Relaxed surfaces of Tl2NbV5O16 (P21/m)

Miller indices refer to the conventional cell with roughly a = 7.9 Å, b = 8.6 Å, c = 10.2 Å, beta = 80.8°. A slab's termination, or an adsorbate's site, needn't be the most stable one. Unless it was free, the lattice is the bulk crystal's, which may come from another functional.

A (101) slab (4 Nb, 64 O, 8 Tl and 20 V atoms), relaxed in r2SCAN with the first 43 atoms held:
96
Lattice="8.5721 0 0 0 11.9538 0 0 0 27.0242" pbc="T T F"
O 5.1 7.213 10.743
O 7.758 7.213 10.743
Nb 6.429 5.721 11.035
Tl 6.429 11.784 11.368
O 2.143 2.31 11.48
V 0.482 3.117 11.485
V 3.804 3.117 11.485
O 0.491 9.408 11.636
O 3.795 9.408 11.636
O 4.777 1.953 11.974
O 8.081 1.953 11.974
V 4.768 8.244 12.124
V 8.09 8.244 12.124
O 6.429 9.051 12.13
Tl 2.143 11.53 12.241
Nb 2.143 5.64 12.575
O 6.429 5.742 12.774
O 0.814 4.147 12.867
O 3.472 4.147 12.867
O 0.683 6.955 12.942
O 3.603 6.955 12.942
O 5.054 8.384 14.096
O 7.804 8.384 14.096
O 5.185 10.979 14.082
O 7.673 10.979 14.082
O 2.143 9.506 14.239
V 6.429 9.552 14.476
Tl 6.429 3.937 14.676
O 0.497 1.199 14.836
O 3.789 1.199 14.836
O 2.143 6.259 14.832
V 0.473 7.113 14.9
V 3.813 7.113 14.9
V 4.759 0.066 15.402
V 8.1 0.066 15.402
O 6.429 0.919 15.47
O 4.783 5.979 15.466
O 8.075 5.979 15.466
Tl 2.143 3.241 15.626
V 2.143 9.58 15.826
O 6.429 9.626 16.063
O 0.899 8.154 16.22
O 3.387 8.154 16.22
O 5.049 0.525 7.169
O 7.809 0.525 7.169
O 2.143 11.208 7.27
O 2.143 1.992 7.527
O 5.211 3.106 7.467
O 7.648 3.106 7.467
V 6.429 1.609 7.701
V 0.503 11.514 7.978
V 3.783 11.514 7.978
O 0.462 5.358 8.082
O 3.825 5.358 8.082
Tl 6.429 8.352 8.302
O 4.465 10.101 8.395
O 8.393 10.101 8.395
V 4.78 4.223 8.686
V 8.079 4.223 8.686
O 6.429 5.104 8.772
Tl 2.143 7.244 8.819
V 2.143 1.894 9.093
O 6.429 1.503 9.285
O 0.894 0.391 9.418
O 3.392 0.391 9.418
O 0.761 2.996 9.541
O 3.525 2.996 9.541
O 4.978 4.407 10.668
O 7.881 4.407 10.668
O 2.143 5.655 10.833
O 0.775 10.741 16.209
O 3.511 10.741 16.209
O 4.947 0.217 17.339
O 7.911 0.217 17.339
O 2.143 1.743 17.644
O 5.102 3.025 17.57
O 7.756 3.025 17.57
Nb 6.429 1.456 17.802
Tl 6.429 7.791 18.075
O 2.143 10.071 18.182
V 0.501 10.905 18.21
V 3.785 10.905 18.21
O 0.192 5.265 18.713
O 4.094 5.265 18.713
Tl 2.143 7.137 18.662
O 4.756 9.737 18.726
O 8.102 9.737 18.726
V 4.782 3.838 19.056
V 8.076 3.838 19.056
Nb 2.143 1.614 19.365
O 0.857 0.041 19.5
O 3.429 0.041 19.5
O 6.429 1.296 19.5
O 6.429 4.139 19.73
O 0.686 2.835 19.907
O 3.6 2.835 19.907

A (120) slab (6 Nb, 96 O, 12 Tl and 30 V atoms), relaxed in r2SCAN with the first 68 atoms held:
144
Lattice="10.2557 0 0 2.3951 17.8002 0 0 0 29.4053" pbc="T T F"
O 6.538 17.436 12.138
O 3.504 8.545 12.241
O 8.508 8.584 12.164
O 11.542 17.392 12.212
Tl 1.152 3.226 12.542
Tl 6.137 3.377 12.625
V 3.947 6.704 12.558
V 8.947 6.726 12.559
O 2.265 6.216 12.669
O 7.297 6.24 12.778
O 6.551 10.141 12.87
O 11.583 10.164 12.98
Tl 7.711 13.003 13.024
V 4.901 9.654 13.089
V 9.901 9.676 13.091
Tl 2.441 13.154 13.107
O 10.344 7.835 13.408
O 4.702 16.788 13.437
O 5.341 7.796 13.485
O 9.705 16.744 13.511
O 3.214 1.79 13.631
O 8.14 1.77 13.627
O 4.563 5.446 13.762
O 9.638 5.479 13.78
V 3.704 0.298 13.918
V 8.704 0.312 13.936
O 5.354 0.375 14.446
O 0.13 0.48 14.407
Nb 1.324 6.624 14.409
O 2.315 15.45 14.368
O 7.481 15.487 14.389
V 6.473 6.718 14.461
O 4.412 10.211 14.503
O 9.338 10.197 14.488
O 5.708 13.019 14.918
O 10.634 13.005 14.903
V 8.573 16.498 14.944
O 2.265 4.936 14.998
O 7.297 5.041 14.959
O 7.565 7.73 15.017
O 2.475 7.766 15.037
Nb 3.466 16.592 14.996
V 3.947 5.104 15.469
V 8.947 5.117 15.487
O 5.408 17.737 15.625
O 10.483 17.77 15.643
O 4.511 3.646 15.778
O 9.437 3.626 15.774
O 5.341 6.472 15.894
O 9.705 15.42 15.921
O 10.344 6.428 15.968
O 4.702 15.381 15.997
Tl 2.349 10.062 16.298
V 5.145 13.54 16.314
V 10.145 13.562 16.316
Tl 7.335 10.213 16.382
O 3.463 13.052 16.425
O 8.495 13.076 16.535
O 7.749 16.977 16.627
O 2.525 17 16.737
Tl 6.514 2.038 16.78
V 6.099 16.49 16.846
V 11.099 16.512 16.847
Tl 1.244 2.19 16.863
O 3.504 5.824 17.194
O 6.538 14.632 17.241
O 11.542 14.671 17.165
O 8.508 5.78 17.268
O 10.647 16.557 7.392
O 5.949 16.807 7.446
Tl 7.656 14.638 8.485
V 10.338 17.143 8.833
V 5.42 17.266 8.882
Tl 9.765 7.481 8.968
O 3.699 17.406 8.974
O 8.605 17.221 9.083
O 9.009 0.672 9.334
O 4.033 0.751 9.637
O 3.587 10.033 9.719
O 8.695 9.841 9.779
O 4.31 12.729 9.823
O 9.12 12.663 9.761
O 5.932 16.026 10.035
O 10.98 16.06 10.097
V 4.691 11.283 10.347
V 9.662 11.257 10.326
O 11.387 11.152 10.381
O 1.251 8.379 10.52
O 6.437 11.087 10.457
Nb 2.47 17.664 10.535
O 6.423 8.435 10.562
V 7.674 17.742 10.665
O 9.426 6.163 11.134
V 7.348 9.59 11.087
Nb 2.274 9.653 11.122
O 6.225 1.09 11.222
O 0.931 1.206 11.23
O 4.506 6.154 11.19
O 3.532 16.043 11.23
O 8.563 16.069 11.263
V 5.152 15.991 11.785
V 10.175 15.985 11.826
O 4.112 11.035 12.01
O 9.2 11.065 12.002
O 5.499 14.497 12.224
O 10.477 14.467 12.241
O 4.569 8.749 17.164
O 9.547 8.719 17.181
O 5.846 12.151 17.403
O 10.934 12.181 17.395
V 4.871 7.231 17.579
V 9.894 7.225 17.621
O 6.483 7.148 18.142
O 1.464 4.21 18.175
O 6.426 4.326 18.184
O 1.258 7.173 18.175
O 10.54 17.062 18.216
Nb 2.516 13.563 18.284
V 7.698 13.626 18.318
O 5.62 17.053 18.271
V 7.372 5.474 18.74
O 8.623 14.781 18.843
Nb 2.321 5.552 18.87
O 8.609 12.129 18.948
O 3.539 14.837 18.885
O 3.659 12.064 19.024
V 10.355 11.933 19.058
V 5.384 11.959 19.079
O 4.066 7.157 19.308
O 9.114 7.19 19.371
O 10.736 10.487 19.583
O 5.926 10.553 19.645
O 6.351 13.375 19.626
O 11.459 13.183 19.687
O 8.618 4.665 19.768
O 3.642 4.744 20.072
O 6.441 5.995 20.322
O 1.091 5.81 20.431
Tl 5.281 15.735 20.437
V 9.626 5.95 20.523
V 4.708 6.073 20.573
Tl 7.39 8.578 20.921
O 9.097 6.409 21.959
O 4.399 6.659 22.013
